Relaxed point defects in LiLaW2O8 (P-1)

Each is one defect in a periodic cell, named by the atoms that it adds and removes. Nearby atoms may have rearranged, and its site needn't be the most stable one. Unless it was free, the lattice is the bulk crystal's, which may come from another functional.

W in place of one Li atom (La8Li7O64W17, charge +4, atomic moments summing to 0.9 μB), loosely relaxed in r2SCAN:
96
Lattice="7.2857 -7.3819 0.0282 -0.4685 -1.1221 -12.1465 10.3914 3.1647 -6.1139" pbc="T T T"
W 11.626 0.253 -18.207
O 15.288 -4.929 -17.042
O 11.914 -1.046 -16.739
W 13.733 -1.709 -16.532
O 7.269 -0.377 -15.648
O 13.434 -2.99 -15.384
La 9.725 -0.995 -15.376
O 10.261 -3.556 -15.084
La 14.048 -5.496 -14.887
O 9.291 1.323 -14.831
O 11.787 -5.438 -13.664
W 10.119 -4.621 -13.724
O 11.452 -0.656 -13.657
O 15.465 -4.271 -13.36
O 8.522 -1.518 -13.316
O 8.28 -4.254 -13.239
O 3.681 -0.583 -13.234
O 6.47 0.421 -12.76
W 8.834 -7.489 -12.582
O 7.096 -6.946 -12.444
W 11.999 0.485 -12.365
O 3.329 -3.551 -12.227
O 10.436 -3.501 -12.233
Li 12.034 -2.305 -12.234
W 4.8 0.487 -12.167
Li 8.431 0.145 -12.088
O 10.031 1.269 -12.134
W 8.349 -2.675 -11.968
Li 4.825 -2.377 -12.001
O 9.99 -6.127 -11.81
O 13.797 -2.877 -11.661
O 6.63 -2.759 -11.542
O 1.912 -1.291 -11.118
O 11.892 -0.688 -11.023
O 12.134 -5.369 -10.941
O 5.165 -5.325 -10.919
O 4.754 -0.687 -10.838
O 9.003 -1.573 -10.7
O 15.764 -4.332 -10.643
O 8.647 -4.226 -10.5
W 10.244 2.471 -10.522
W 10.348 -4.863 -10.225
O 3.986 -3.486 -9.501
O 11.183 -3.477 -9.465
La 13.719 -4.109 -9.393
O 10.092 1.24 -9.281
La 6.545 -4.1 -9.238
O 7.117 -6.552 -8.997
O 10.189 -6.072 -8.986
O 7.024 0.87 -9.035
La 10.683 -1.153 -8.934
O 6.092 -1.794 -8.653
O 13.364 -1.784 -8.715
La 3.591 -1.155 -8.712
W 6.938 -7.815 -7.798
W 6.865 -0.382 -7.813
O 1.399 -1.087 -7.702
O 8.616 -0.988 -7.642
O 8.258 -3.724 -7.523
O 15.552 -3.68 -7.536
O 5.009 0.043 -7.269
O 12.173 -0.022 -7.335
O 5.272 -4.665 -7.245
O 12.589 -4.576 -7.25
O 3.366 -2.512 -6.603
O 10.573 -2.447 -6.628
O 7.148 -6.64 -6.183
Li 8.769 -5.457 -6.234
W 8.838 -2.601 -6.227
W 15.863 -2.602 -6.164
O 7.062 0.793 -6.187
Li 8.577 1.918 -6.175
Li 12.348 -2.96 -6.082
Li 5.203 -3.01 -6.008
O 14.031 -1.918 -6.03
O 6.829 -1.848 -6.013
W 5.148 -5.885 -5.947
W 12.393 -5.785 -5.946
O 10.395 1.411 -5.658
O 10.626 -5.912 -5.602
O 1.701 -1.103 -4.963
O 8.738 -3.813 -4.902
O 8.885 -1.061 -4.906
O 5.719 -4.782 -4.621
O 12.938 -4.718 -4.595
O 5.273 -0.035 -4.563
W 7.028 -0.673 -4.404
La 3.14 0.078 -3.563
O 7.881 -6.642 -3.535
O 6.829 -1.919 -3.186
La 7.402 -4.304 -2.969
O 3.865 -2.295 -2.943
O 9.699 -5.212 -2.095
W 3.722 -3.554 -1.747
O 5.466 -4.163 -1.489
O 1.844 -0.605 -1.497

W in place of one La atom (La7Li8O64W17, charge +3), loosely relaxed in r2SCAN:
96
Lattice="7.2857 -7.3819 0.0282 -0.4685 -1.1221 -12.1465 10.3914 3.1647 -6.1139" pbc="T T T"
O 15.299 -5.021 -17.118
W 13.785 -1.853 -16.523
O 12.088 -1.073 -16.522
O 7.376 -0.449 -15.735
La 9.804 -0.953 -15.462
O 13.56 -3.055 -15.281
La 14.06 -5.474 -14.937
O 10.24 -3.297 -14.897
O 9.38 1.558 -14.922
W 10.129 -4.637 -13.757
O 11.903 -5.145 -13.657
O 4.267 -0.416 -13.724
O 11.287 -0.403 -13.712
O 15.487 -4.079 -13.443
O 8.266 -4.328 -13.129
O 8.163 -1.66 -13.005
O 6.62 0.703 -12.757
O 6.822 -6.872 -12.724
W 11.923 0.624 -12.376
W 4.882 0.512 -12.318
O 9.937 1.48 -12.276
O 3.349 -3.492 -12.186
O 10.293 -3.46 -12.083
Li 11.905 -2.346 -12.096
Li 8.349 0.116 -12.095
Li 8.611 -7.242 -12.05
O 10.195 -6.105 -11.997
W 1.381 -2.725 -11.958
O 13.791 -2.615 -11.814
W 8.384 -2.861 -11.726
Li 4.992 -2.628 -11.589
O 4.803 -0.756 -11.051
O 11.775 -0.592 -11.083
O 5.22 -5.445 -10.955
O 12.273 -5.34 -10.968
O 6.709 -3.208 -10.81
O 15.707 -4.086 -10.738
O 1.926 -1.562 -10.683
W 10.177 2.577 -10.574
O 9.044 -1.712 -10.528
O 8.653 -4.523 -10.362
W 10.435 -4.996 -10.32
O 4.441 -3.64 -9.569
O 11.171 -3.526 -9.514
La 13.639 -4.117 -9.356
O 9.926 1.263 -9.445
O 10.383 -6.257 -9.099
W 6.494 -4.131 -9.051
O 6.911 0.761 -9.075
O 6.931 -6.023 -8.925
La 3.557 -1.281 -8.897
La 10.747 -1.158 -8.891
O 13.229 -1.781 -8.667
O 6.075 -1.992 -8.64
O 7.829 -3.651 -7.972
W 6.926 -7.606 -7.841
W 6.759 -0.474 -7.845
O 8.538 -1.081 -7.711
O 1.383 -0.816 -7.706
O 15.293 -3.65 -7.618
O 5.439 -4.561 -7.481
O 4.967 -0.073 -7.256
O 12.497 -4.671 -7.229
O 12.139 -0.032 -7.179
O 10.419 -2.671 -6.794
O 3.279 -2.485 -6.669
Li 12.353 -2.947 -6.264
W 8.718 -2.579 -6.283
O 7.138 -6.495 -6.192
W 15.954 -2.665 -6.247
O 7.058 0.683 -6.207
W 5.142 -5.734 -5.977
Li 8.866 -5.717 -6.004
O 6.76 -1.884 -6.025
Li 8.657 1.812 -6.031
W 12.371 -5.873 -5.921
Li 5.046 -2.81 -5.864
O 13.948 -1.844 -5.944
O 10.638 -6.003 -5.494
O 10.496 1.345 -5.505
O 8.484 -3.99 -5.25
O 8.927 -1.269 -4.978
O 1.617 -1.012 -4.971
O 5.679 -4.54 -4.76
O 12.96 -4.84 -4.581
O 5.253 -0.149 -4.499
W 6.987 -0.707 -4.412
O 7.823 -6.622 -3.483
La 3.091 0.162 -3.251
O 6.899 -1.968 -3.206
O 3.701 -2.275 -2.911
La 7.424 -4.341 -2.762
O 9.883 -4.873 -2.593
W 3.591 -3.524 -1.684
O 5.334 -4.147 -1.522
O 1.912 -0.445 -1.162

W in place of one La atom (La7Li8O64W17, charge +2, atomic moments summing to 1 μB), loosely relaxed in r2SCAN:
96
Lattice="7.2857 -7.3819 0.0282 -0.4685 -1.1221 -12.1465 10.3914 3.1647 -6.1139" pbc="T T T"
O 15.287 -4.996 -17.111
W 13.744 -1.849 -16.505
O 12.052 -1.071 -16.512
O 7.359 -0.46 -15.745
La 9.767 -0.955 -15.42
O 13.534 -3.046 -15.257
O 10.271 -3.318 -14.968
La 14.097 -5.475 -14.923
O 9.362 1.56 -14.907
W 10.168 -4.635 -13.798
O 11.933 -5.181 -13.706
O 4.28 -0.458 -13.743
O 11.297 -0.408 -13.713
O 15.467 -4.131 -13.368
O 8.305 -4.334 -13.175
O 8.265 -1.676 -13.062
O 6.64 0.643 -12.784
O 6.821 -6.844 -12.696
W 11.926 0.633 -12.378
W 4.898 0.479 -12.343
O 3.325 -3.481 -12.161
O 10.357 -3.467 -12.157
O 9.958 1.423 -12.204
Li 8.626 -7.211 -12.078
Li 11.934 -2.338 -12.085
Li 8.385 0.096 -12.127
O 10.241 -6.124 -12.033
W 1.351 -2.714 -11.944
W 8.4 -2.882 -11.751
O 13.787 -2.677 -11.706
Li 5.003 -2.638 -11.606
O 4.798 -0.773 -11.064
O 11.81 -0.588 -11.082
O 12.33 -5.357 -11.013
O 5.18 -5.41 -10.931
O 6.744 -3.193 -10.894
O 15.726 -4.154 -10.678
O 1.9 -1.558 -10.665
O 9.083 -1.734 -10.553
O 8.755 -4.522 -10.478
W 10.187 2.537 -10.544
W 10.5 -4.991 -10.366
O 11.226 -3.507 -9.567
O 4.382 -3.601 -9.535
La 13.655 -4.091 -9.367
O 9.979 1.244 -9.378
O 10.429 -6.237 -9.123
O 6.918 0.799 -9.078
W 6.358 -3.996 -9.016
O 6.917 -6.06 -8.886
La 3.513 -1.235 -8.888
La 10.741 -1.163 -8.911
O 6.069 -1.945 -8.693
O 13.223 -1.769 -8.635
O 7.767 -3.639 -7.934
W 6.755 -0.438 -7.854
W 6.908 -7.566 -7.847
O 8.519 -1.067 -7.728
O 1.37 -0.81 -7.687
O 15.297 -3.604 -7.604
O 5.36 -4.57 -7.349
O 4.965 -0.046 -7.269
O 12.504 -4.648 -7.223
O 12.121 -0.021 -7.164
O 10.382 -2.689 -6.828
O 3.284 -2.457 -6.682
Li 12.322 -2.917 -6.301
W 8.676 -2.61 -6.321
O 7.123 -6.52 -6.155
W 15.952 -2.629 -6.227
O 7.056 0.701 -6.218
O 6.728 -1.88 -6.05
Li 8.844 -5.736 -5.992
Li 8.644 1.826 -6.001
W 12.369 -5.854 -5.918
W 5.137 -5.759 -5.932
Li 5.066 -2.913 -5.946
O 13.915 -1.834 -5.92
O 10.633 -5.978 -5.501
O 10.469 1.355 -5.491
O 8.467 -3.989 -5.238
O 8.889 -1.272 -5.016
O 1.643 -1.012 -4.958
O 5.69 -4.613 -4.66
O 12.966 -4.838 -4.574
O 5.247 -0.139 -4.52
W 6.976 -0.721 -4.428
O 7.841 -6.635 -3.476
La 3.085 0.164 -3.26
O 6.879 -1.982 -3.222
O 3.691 -2.263 -2.891
La 7.428 -4.36 -2.763
O 9.896 -4.889 -2.607
W 3.578 -3.505 -1.661
O 5.326 -4.116 -1.487
O 1.9 -0.429 -1.145

One interstitial Li atom (La16Li17O128W32, charge +1), loosely relaxed in r2SCAN:
193
Lattice="-7.6028 -1.1394 -12.1333 -0.3028 14.7986 -0.083 6.5143 6.2946 -12.2013" pbc="T T T"
O -1.365 18.353 -23.881
O -1.223 10.83 -23.826
Li -1.025 5.36 -22.663
La -1.386 9.523 -21.576
La -1.545 16.868 -21.604
O -0.744 7.018 -21.265
O -0.9 14.499 -21.227
O -1.59 4.458 -20.925
O -1.823 11.831 -20.902
W -1.088 13.243 -20.015
W -0.921 5.862 -19.933
O 0.838 5.268 -19.774
O 0.284 9.929 -19.773
O 0.67 12.642 -19.845
O 0.141 17.35 -19.818
O -2.777 6.243 -19.456
O -2.934 13.663 -19.491
O -2.705 16.411 -19.47
O -2.566 8.989 -19.443
W 0.715 18.413 -18.479
W 0.858 11.013 -18.446
O -0.877 14.419 -18.384
O -0.724 7.043 -18.349
Li 0.859 8.168 -18.285
Li -2.708 10.658 -18.287
Li 0.698 15.554 -18.333
Li -2.562 3.261 -18.22
O -0.985 4.401 -18.195
O -1.129 11.793 -18.23
W -2.86 15.198 -18.162
W -2.734 7.797 -18.12
O -4.483 7.677 -17.756
O 2.664 7.691 -17.756
O -4.613 15.08 -17.789
O 2.511 15.095 -17.801
O 0.551 17.209 -17.169
O 1.065 5.151 -17.065
O 0.7 9.814 -17.126
O 0.93 12.553 -17.119
O -2.167 8.872 -16.79
O -2.672 13.563 -16.772
O -2.291 16.27 -16.826
O -2.534 6.165 -16.737
W -0.912 12.957 -16.591
W -0.778 5.554 -16.537
O -0.057 6.97 -15.654
O -0.186 14.368 -15.699
La -4.777 13.776 -15.56
La -4.661 6.385 -15.473
La 2.478 6.393 -15.5
La 2.339 13.802 -15.533
O -1.104 11.695 -15.388
O -0.974 4.297 -15.336
O 2.813 18.795 -15.178
O -4.052 3.946 -15.102
O -4.175 11.38 -15.109
O 2.969 11.386 -15.138
La -0.48 9.295 -14.987
La -0.615 16.687 -15.018
O 1.898 16.118 -14.86
O -5.092 8.714 -14.8
O 2.051 8.713 -14.819
O -4.982 1.251 -14.645
W 2.632 17.53 -13.975
W -4.198 2.721 -13.856
W -4.362 10.118 -13.905
W 2.776 10.128 -13.934
O 4.546 9.509 -13.767
O 4.392 16.931 -13.805
O -2.445 2.11 -13.712
O -2.983 6.813 -13.68
O 4.148 6.779 -13.654
O -2.601 9.525 -13.741
O -3.122 14.215 -13.721
O 4.011 14.22 -13.737
O 1.304 5.883 -13.355
O -6.214 10.545 -13.373
O 0.938 10.531 -13.405
O -5.911 13.274 -13.377
O 1.165 13.275 -13.384
O 0.784 17.939 -13.439
O -6.06 3.113 -13.321
O -5.834 5.859 -13.332
O -0.797 15.402 -12.752
Li -5.722 0.311 -12.685
O -0.661 8.012 -12.72
W 4.723 7.919 -12.384
W -2.547 15.272 -12.376
W 4.585 15.295 -12.405
Li 4.399 19.846 -12.386
O -3.99 3.888 -12.256
W -2.413 7.887 -12.344
O -4.148 11.303 -12.264
O 2.998 11.285 -12.295
O 2.844 18.701 -12.342
Li -2.409 5.023 -12.188
Li -5.971 7.519 -12.173
Li 1.157 7.541 -12.194
Li -2.552 12.411 -12.238
Li 4.569 12.434 -12.242
Li 1.022 14.936 -12.224
O 2.599 16.076 -12.182
O -4.216 1.264 -12.064
O -4.402 8.669 -12.126
O 2.755 8.655 -12.139
W -6.104 12.08 -12.06
W 1.011 12.072 -12.071
W -5.99 4.658 -12.014
W 1.159 4.681 -12.038
O -0.59 4.562 -11.656
O -0.74 11.945 -11.7
O -2.712 14.055 -11.074
O 4.429 14.095 -11.087
O 4.663 16.844 -11.088
O -2.176 2.011 -10.967
O -2.563 6.681 -11.034
O 4.677 6.72 -11.017
O -2.349 9.421 -11.012
O 4.81 9.437 -11.038
O -5.402 5.728 -10.685
O 1.75 5.763 -10.715
O -5.957 10.438 -10.67
O 1.198 10.431 -10.675
O -5.626 13.144 -10.674
O 1.582 13.143 -10.738
O 1.054 17.853 -10.712
O -5.779 3.026 -10.61
W 2.811 17.246 -10.55
W -4.195 9.826 -10.481
W 2.956 9.838 -10.5
W -4.027 2.411 -10.429
O 3.557 18.654 -9.659
O -3.292 3.833 -9.561
O -3.464 11.234 -9.587
O 3.688 11.241 -9.606
La -0.772 3.255 -9.395
La -0.931 10.657 -9.427
O -4.383 8.561 -9.283
O 2.785 8.565 -9.305
O 2.637 15.983 -9.346
O -4.203 1.164 -9.209
O -0.437 15.65 -9.066
O -0.291 8.251 -9.036
La -3.728 6.149 -8.888
La 3.382 6.154 -8.896
La -3.862 13.553 -8.915
La 3.259 13.571 -8.94
O -1.353 12.976 -8.758
O -1.204 5.576 -8.724
W -0.618 14.384 -7.865
W -0.475 6.987 -7.834
O 1.288 6.384 -7.66
O 1.141 13.784 -7.696
O 0.908 3.677 -7.593
O 0.753 11.075 -7.634
O -2.321 7.39 -7.305
O -2.097 10.133 -7.287
O -2.47 14.785 -7.333
O -1.946 2.729 -7.248
O 3.079 12.268 -6.674
O -3.906 4.841 -6.619
O 3.234 4.88 -6.642
O -4.049 12.245 -6.644
W 1.482 4.751 -6.262
W 1.327 12.147 -6.301
O -0.266 8.148 -6.193
Li 1.305 9.289 -6.15
O -0.413 15.554 -6.229
Li 1.172 16.682 -6.196
Li -2.086 4.39 -6.093
Li -2.23 11.787 -6.12
O -0.658 12.928 -6.077
O -0.504 5.522 -6.042
W -2.253 8.928 -5.975
W -2.1 1.526 -5.934
O 1.171 10.942 -4.987
O 1.396 13.686 -4.971
O 1.343 3.539 -4.948
O 1.549 6.287 -4.934
O -1.532 2.61 -4.604
O -2.063 7.292 -4.579
O -1.68 10.001 -4.641
O -2.211 14.698 -4.607
W -0.303 6.698 -4.411
W -0.451 14.094 -4.439
O 0.433 8.105 -3.519
O 0.279 15.504 -3.545
O -0.487 5.438 -3.201
O -0.636 12.833 -3.232
La 0.14 3.057 -2.846
La -0.007 10.425 -2.846
O -0.18 9.125 -0.581
O -0.026 1.704 -0.525

One Li vacancy (La16Li15O128W32, charge -1), relaxed in r2SCAN:
191
Lattice="-7.6028 -1.1394 -12.1333 -0.3028 14.7986 -0.083 6.5143 6.2946 -12.2013" pbc="T T T"
O -1.208 10.833 -23.855
O -1.355 18.229 -23.875
La -1.389 9.531 -21.602
La -1.528 16.949 -21.637
O -0.763 7.145 -21.155
O -0.909 14.53 -21.22
O -1.671 4.457 -20.86
O -1.821 11.853 -20.91
W -0.936 5.866 -19.971
W -1.088 13.263 -20.021
O 0.824 5.269 -19.797
O 0.284 9.954 -19.783
O 0.67 12.659 -19.848
O 0.139 17.354 -19.821
O -2.938 13.665 -19.488
O -2.711 16.407 -19.48
O -2.789 6.268 -19.438
O -2.562 9.011 -19.437
W 0.712 18.43 -18.49
W 0.858 11.025 -18.449
O -0.88 14.427 -18.382
O -0.73 7.032 -18.332
Li 0.851 8.164 -18.29
Li -2.706 10.667 -18.277
Li 0.696 15.565 -18.333
Li -2.553 3.267 -18.239
O -0.978 4.405 -18.185
O -1.13 11.802 -18.229
W -2.872 15.207 -18.164
W -2.719 7.808 -18.121
O 2.668 7.704 -17.751
O -4.622 15.089 -17.793
O 2.512 15.1 -17.797
O -4.472 7.687 -17.749
O 0.559 17.224 -17.177
O 1.08 5.167 -17.078
O 0.698 9.821 -17.135
O 0.926 12.565 -17.125
O -2.149 8.885 -16.788
O -2.684 13.573 -16.762
O -2.294 16.282 -16.834
O -2.529 6.175 -16.719
W -0.926 12.97 -16.594
W -0.771 5.571 -16.548
O -0.039 6.98 -15.656
O -0.187 14.378 -15.704
La -4.643 6.388 -15.47
La 2.484 6.408 -15.489
La -4.806 13.799 -15.47
La 2.328 13.804 -15.531
O -1.107 11.706 -15.392
O -0.946 4.306 -15.345
O 2.823 18.797 -15.174
O -3.991 4.011 -15.064
O -4.168 11.377 -15.112
O 2.948 11.409 -15.136
La -0.477 9.3 -14.982
La -0.614 16.697 -15.028
O 1.912 16.126 -14.86
O -4.892 1.348 -14.808
O -5.076 8.698 -14.809
O 2.034 8.733 -14.823
W 2.642 17.537 -13.967
W -4.174 2.729 -13.874
W -4.355 10.112 -13.909
W 2.765 10.144 -13.93
O 4.516 9.54 -13.767
O 4.4 16.929 -13.795
O -2.402 2.152 -13.722
O -2.958 6.8 -13.68
O 4.102 6.807 -13.69
O -2.588 9.506 -13.744
O -3.093 14.227 -13.733
O 4.009 14.22 -13.731
O -6.027 3.141 -13.353
O -6.19 10.49 -13.366
O 0.918 10.553 -13.397
O -5.943 13.191 -13.408
O 1.156 13.293 -13.384
O 0.794 17.94 -13.442
O -5.82 5.882 -13.334
O 1.304 5.879 -13.345
O -0.79 15.432 -12.765
O -0.638 8.007 -12.723
W 4.707 7.889 -12.371
W -2.547 15.302 -12.386
W 4.582 15.294 -12.397
W -2.391 7.877 -12.346
O -4.131 11.266 -12.272
O 2.982 11.313 -12.294
O 2.851 18.701 -12.33
Li 4.437 19.836 -12.279
O -3.984 3.921 -12.242
Li -2.399 5.022 -12.191
Li -5.962 7.529 -12.17
Li 1.165 7.535 -12.186
Li -2.571 12.429 -12.236
Li 4.573 12.431 -12.244
Li 1.012 14.95 -12.226
O 2.597 16.073 -12.18
O -4.161 1.324 -12.116
O -4.371 8.638 -12.125
O 2.715 8.693 -12.142
W 0.998 12.088 -12.069
W -5.966 4.673 -12.022
W 1.162 4.676 -12.031
W -6.112 12.082 -12.049
O -0.589 4.555 -11.657
O -0.754 11.966 -11.696
O -2.692 14.085 -11.082
O 4.425 14.087 -11.084
O 4.655 16.831 -11.07
O -2.14 2.026 -10.96
O -2.54 6.671 -11.03
O 4.574 6.688 -11.04
O -2.319 9.412 -11.019
O 4.787 9.435 -11.04
O -5.407 5.759 -10.689
O 1.731 5.753 -10.696
O -5.936 10.377 -10.664
O 1.189 10.459 -10.67
O -5.511 13.034 -10.661
O 1.573 13.163 -10.736
O 1.048 17.841 -10.714
O -5.773 3.058 -10.615
W -4.027 2.411 -10.48
W -4.178 9.809 -10.488
W 2.947 9.842 -10.505
W 2.807 17.239 -10.543
O -3.284 3.829 -9.58
O -3.443 11.214 -9.588
O 3.684 11.254 -9.617
O 3.538 18.647 -9.649
La -0.784 3.255 -9.388
La -0.93 10.661 -9.436
O -4.193 1.16 -9.26
O -4.344 8.538 -9.285
O 2.763 8.58 -9.298
O 2.625 15.974 -9.339
O -0.432 15.652 -9.064
O -0.288 8.255 -9.024
La -3.721 6.131 -8.896
La 3.418 6.175 -8.907
La -3.878 13.554 -8.947
La 3.256 13.568 -8.94
O -1.351 12.978 -8.76
O -1.199 5.579 -8.717
W -0.622 14.387 -7.865
W -0.469 6.988 -7.823
O 1.291 6.387 -7.653
O 1.14 13.784 -7.692
O 0.91 3.675 -7.585
O 0.753 11.077 -7.627
O -2.319 7.387 -7.293
O -2.09 10.133 -7.279
O -2.465 14.793 -7.334
O -1.936 2.738 -7.23
O -4.051 12.255 -6.657
O 3.082 12.271 -6.673
O -3.903 4.849 -6.615
O 3.232 4.872 -6.627
W 1.48 4.748 -6.251
W 1.33 12.151 -6.295
O -0.262 8.154 -6.185
O -0.409 15.55 -6.223
Li 1.162 16.689 -6.173
Li -2.086 4.391 -6.075
Li 1.314 9.289 -6.141
Li -2.235 11.791 -6.126
O -0.657 12.924 -6.078
O -0.509 5.526 -6.036
W -2.249 8.926 -5.967
W -2.091 1.53 -5.918
O 1.173 10.944 -4.983
O 1.401 13.686 -4.968
O 1.32 3.547 -4.937
O 1.547 6.29 -4.925
O -1.517 2.597 -4.582
O -2.061 7.291 -4.569
O -1.676 9.999 -4.634
O -2.207 14.689 -4.611
W -0.301 6.685 -4.393
W -0.446 14.09 -4.437
O 0.426 8.099 -3.504
O 0.285 15.498 -3.547
O -0.483 5.421 -3.192
O -0.631 12.82 -3.24
La 0.014 10.422 -2.825
La 0.174 3.001 -2.739
O -0.104 1.717 -0.605
O -0.181 9.116 -0.566
